Relaxed crystal structures

Zn2Si2SbAs3 (C2), relaxed in r2SCAN:
{"group": "C2", "cell": {"a": 12.498, "b": 5.71, "c": 5.738, "beta": 116.67}, "sites": [["Zn", "4c", 0.1306, 0, 0.8673], ["Si", "4c", 0.1291, 0.5255, 0.3906], ["Sb", "2a", 0, 0.2702, 0], ["As", "2b", 0, 0.755, 0.5], ["As", "4c", 0.2499, 0.2658, 0.7359]]}

Ag2Ga2TeS3 (C2), relaxed in r2SCAN:
{"group": "C2", "cell": {"a": 12.124, "b": 5.797, "c": 6.044, "beta": 117.53}, "sites": [["Ag", "4c", 0.143, 0, 0.8735], ["Ga", "4c", 0.1292, 0.4557, 0.3928], ["Te", "2a", 0, 0.703, 0], ["S", "2b", 0, 0.2462, 0.5], ["S", "4c", 0.2492, 0.7123, 0.7033]]}

Ag2In2TeS3 (C2), relaxed in r2SCAN:
{"group": "C2", "cell": {"a": 13.081, "b": 5.98, "c": 6.114, "beta": 116.73}, "sites": [["Ag", "4c", 0.1407, 0, 0.8633], ["In", "4c", 0.1283, 0.4645, 0.3898], ["Te", "2a", 0, 0.7415, 0], ["S", "2b", 0, 0.2329, 0.5], ["S", "4c", 0.249, 0.2206, 0.2673]]}
